Relaxed structures: Fm-3m Ir(100) on I41/a BaWO4(112)

8 cells of Ir(100) on 1 of BaWO4(112), with [010] along [11-1]; the film is strained by +3.5% and −3.1% in the plane and +0.2% along its normal. The learned potential PET-MAD placed the film on the substrate, for up to three pairs of terminations. DFT then relaxed up to 6 Å on each side of the interface, with the rest of the substrate held and the rest of the film rigid, and the same atoms of each slab alone.

The interface (12 Ba, 56 Ir, 48 O and 12 W atoms), relaxed in r2SCAN+rVV10:
128
Lattice="7.4277 0 0 0 7.9324 0 0 0 46.08" pbc="T T F"
O 0.768 6.299 6.621
O 4.788 6.53 7.416
O 2.677 0.56 7.642
O 5.346 1.484 7.958
W 4.262 0.067 8.245
Ba 4.354 4.049 8.292
O 6.94 4.368 8.327
W 0.541 5.858 8.268
Ba 0.523 1.808 8.361
O 2.139 5.38 8.943
O 7.337 7.299 9.159
O 2.757 2.469 9.899
O 4.187 7.617 10.001
O 6.998 2.504 10.763
O 4.807 4.383 10.934
O 0.027 5.342 11.436
W 2.684 2.002 11.619
W 6.388 3.934 11.635
Ba 2.673 5.97 11.595
Ba 6.376 7.89 11.633
O 1.617 0.581 11.767
O 4.275 1.574 12.304
O 2.043 3.406 12.515
O 4.874 6.358 13.252
O 6.298 3.557 13.372
O 1.701 6.51 14.109
O 6.897 0.409 14.32
O 2.138 1.423 14.801
W 1.074 0 14.989
Ba 4.788 1.983 14.989
Ba 1.074 3.966 14.989
W 4.788 5.949 14.989
O 3.724 4.526 15.177
O 6.393 5.54 15.658
O 4.161 7.372 15.869
O 6.992 2.392 16.605
O 0.989 7.523 16.726
O 3.819 2.543 17.462
O 1.587 4.375 17.673
O 4.256 5.389 18.154
Ba 3.192 0 18.342
W 6.906 1.983 18.342
W 3.192 3.966 18.342
Ba 6.906 5.949 18.342
O 5.842 0.56 18.53
O 1.083 1.574 19.011
O 6.279 3.406 19.222
O 1.682 6.358 19.959
O 3.106 3.557 20.079
O 5.937 6.51 20.816
O 3.691 0.391 21.059
O 6.346 1.402 21.553
Ba 1.583 1.968 21.723
W 1.586 5.918 21.677
W 5.294 7.905 21.714
Ba 5.355 3.967 21.762
O 0.528 4.497 21.788
O 3.176 5.492 22.377
O 0.922 7.311 22.568
O 3.85 2.453 23.396
O 5.186 7.457 23.44
O 0.437 2.664 24.048
O 5.746 4.295 24.705
O 2.511 0.547 24.896
O 0.907 5.331 24.943
Ba 7.341 0.038 25.009
W 3.582 1.938 25.067
Ba 3.554 5.904 25.06
W 7.37 3.872 25.287
O 5.116 1.36 25.828
O 2.812 3.378 25.881
O 0.195 2.382 26.563
Ir 6.686 3.56 27.943
Ir 1.209 1.331 28.036
Ir 4.87 1.369 27.953
Ir 3.022 3.447 27.973
Ir 1.165 5.441 28.071
Ir 4.879 5.458 28.11
Ir 3.017 7.356 28.114
Ir 6.73 7.36 28.134
Ir 4.889 3.405 29.847
Ir 6.714 1.448 29.876
Ir 3.033 1.486 29.865
Ir 1.176 3.425 29.877
Ir 3.015 5.368 29.885
Ir 6.75 5.372 29.904
Ir 1.163 7.411 29.913
Ir 4.865 7.419 29.914
Ir 1.163 1.445 31.81
Ir 4.882 1.438 31.839
Ir 3.022 3.42 31.83
Ir 6.735 3.413 31.813
Ir 1.162 5.401 31.835
Ir 4.881 5.407 31.813
Ir 3.019 7.381 31.83
Ir 6.739 7.387 31.838
Ir 3.022 1.437 33.733
Ir 6.736 1.437 33.733
Ir 1.165 3.42 33.733
Ir 4.879 3.42 33.733
Ir 3.022 5.403 33.733
Ir 6.736 5.403 33.733
Ir 1.165 7.386 33.733
Ir 4.879 7.386 33.733
Ir 1.165 1.437 35.666
Ir 4.879 1.437 35.666
Ir 3.022 3.42 35.666
Ir 6.736 3.42 35.666
Ir 1.165 5.403 35.666
Ir 4.879 5.403 35.666
Ir 3.022 7.386 35.666
Ir 6.736 7.386 35.666
Ir 3.024 1.434 37.595
Ir 6.738 1.434 37.595
Ir 1.167 3.417 37.595
Ir 4.881 3.417 37.595
Ir 3.024 5.4 37.595
Ir 6.738 5.4 37.595
Ir 1.167 7.384 37.595
Ir 4.881 7.384 37.595
Ir 1.169 1.435 39.421
Ir 4.883 1.435 39.421
Ir 3.026 3.418 39.421
Ir 6.74 3.418 39.421
Ir 1.169 5.401 39.421
Ir 4.883 5.401 39.421
Ir 3.026 7.384 39.421
Ir 6.74 7.384 39.421

The slab of I41/a BaWO4(112) alone (12 Ba, 48 O and 12 W atoms), relaxed in r2SCAN+rVV10:
72
Lattice="7.4277 0 0 0 7.9324 0 0 0 33.6" pbc="T T F"
O 0.768 6.299 6.754
O 4.788 6.53 7.549
O 2.677 0.56 7.774
O 5.346 1.484 8.091
W 4.262 0.067 8.377
Ba 4.354 4.049 8.424
W 0.541 5.858 8.401
Ba 0.523 1.808 8.493
O 6.94 4.368 8.46
O 2.139 5.38 9.076
O 7.337 7.299 9.291
O 2.757 2.469 10.031
O 4.187 7.617 10.133
O 6.998 2.504 10.896
O 4.807 4.383 11.066
O 0.027 5.342 11.569
Ba 2.673 5.97 11.727
W 2.684 2.002 11.751
W 6.388 3.934 11.767
Ba 6.376 7.89 11.765
O 1.617 0.581 11.899
O 4.275 1.574 12.437
O 2.043 3.406 12.648
O 4.874 6.358 13.384
O 6.298 3.557 13.505
O 1.701 6.51 14.241
O 6.897 0.409 14.452
O 2.138 1.423 14.933
W 1.074 0 15.121
Ba 4.788 1.983 15.121
Ba 1.074 3.966 15.121
W 4.788 5.949 15.121
O 3.724 4.526 15.309
O 6.393 5.54 15.79
O 4.161 7.372 16.001
O 6.992 2.392 16.738
O 0.989 7.523 16.858
O 3.819 2.543 17.595
O 1.587 4.375 17.805
O 4.256 5.389 18.287
Ba 3.192 0 18.475
W 6.906 1.983 18.475
W 3.192 3.966 18.475
Ba 6.906 5.949 18.475
O 5.842 0.56 18.663
O 1.083 1.574 19.144
O 6.279 3.406 19.354
O 1.682 6.358 20.091
O 3.106 3.557 20.212
O 5.937 6.51 20.948
O 3.681 0.349 21.177
O 6.347 1.396 21.684
Ba 1.598 2.011 21.826
W 1.59 5.973 21.829
Ba 5.308 3.945 21.866
W 5.288 7.901 21.853
O 0.519 4.568 22.028
O 3.171 5.522 22.531
O 0.971 7.401 22.702
O 3.81 2.277 23.426
O 5.224 7.434 23.575
O 0.64 2.587 24.289
O 5.829 4.499 24.527
Ba 0.032 0.149 25.113
O 1.041 5.518 25.098
W 3.727 1.896 25.182
W 0.01 4.03 25.184
Ba 3.622 5.843 25.168
O 2.641 0.481 25.464
O 5.316 1.438 25.8
O 3.165 3.35 26.012
O 7.236 3.622 26.844

The strained slab of Fm-3m Ir(100) alone (56 Ir atoms), relaxed in r2SCAN+rVV10:
56
Lattice="7.4277 0 0 0 7.9324 0 0 0 25.6" pbc="T T F"
Ir 1.185 1.435 7.134
Ir 4.899 1.435 7.134
Ir 3.042 3.418 7.134
Ir 6.756 3.418 7.134
Ir 1.185 5.401 7.134
Ir 4.899 5.401 7.134
Ir 3.042 7.384 7.134
Ir 6.755 7.384 7.134
Ir 3.042 1.435 8.948
Ir 6.755 1.435 8.948
Ir 1.185 3.418 8.948
Ir 4.899 3.418 8.948
Ir 3.042 5.401 8.948
Ir 6.755 5.401 8.948
Ir 1.185 7.384 8.948
Ir 4.899 7.384 8.948
Ir 1.185 1.435 10.905
Ir 4.899 1.435 10.905
Ir 3.042 3.418 10.905
Ir 6.756 3.418 10.905
Ir 1.185 5.401 10.905
Ir 4.899 5.401 10.905
Ir 3.042 7.384 10.905
Ir 6.756 7.384 10.905
Ir 3.042 1.435 12.8
Ir 6.756 1.435 12.8
Ir 1.185 3.418 12.8
Ir 4.899 3.418 12.8
Ir 3.042 5.401 12.8
Ir 6.756 5.401 12.8
Ir 1.185 7.384 12.8
Ir 4.899 7.384 12.8
Ir 1.185 1.435 14.732
Ir 4.899 1.435 14.732
Ir 3.042 3.418 14.732
Ir 6.756 3.418 14.732
Ir 1.185 5.402 14.732
Ir 4.899 5.402 14.732
Ir 3.042 7.385 14.732
Ir 6.756 7.385 14.732
Ir 3.043 1.433 16.662
Ir 6.757 1.433 16.662
Ir 1.186 3.416 16.662
Ir 4.9 3.416 16.662
Ir 3.043 5.399 16.662
Ir 6.757 5.399 16.662
Ir 1.186 7.382 16.662
Ir 4.9 7.382 16.662
Ir 1.188 1.433 18.488
Ir 4.902 1.433 18.488
Ir 3.045 3.416 18.488
Ir 6.759 3.416 18.488
Ir 1.188 5.399 18.488
Ir 4.902 5.399 18.488
Ir 3.045 7.382 18.488
Ir 6.759 7.382 18.488
